Relaxed crystal structures

Gd4Mo4O11 (Pbam), relaxed in r2SCAN+U:
{"group": "Pbam", "cell": {"a": 10.895, "b": 16.173, "c": 5.855}, "sites": [["Gd", "4g", 0.082, 0.0975, 0], ["Gd", "4g", 0.1792, 0.7755, 0], ["Gd", "4h", 0.1026, 0.2365, 0.5], ["Gd", "4h", 0.1134, 0.9208, 0.5], ["Mo", "4g", 0.099, 0.4278, 0], ["Mo", "4h", 0.0936, 0.4335, 0.5], ["Mo", "8i", 0.1363, 0.5877, 0.2512], ["O", "4e", 0, 0, 0.2533], ["O", "4g", 0.0464, 0.6578, 0], ["O", "4g", 0.2334, 0.5203, 0], ["O", "4h", 0.0416, 0.6559, 0.5], ["O", "4h", 0.2338, 0.521, 0.5], ["O", "8i", 0.0344, 0.8267, 0.2515], ["O", "8i", 0.1927, 0.3609, 0.2592], ["O", "8i", 0.2291, 0.174, 0.2383]]}
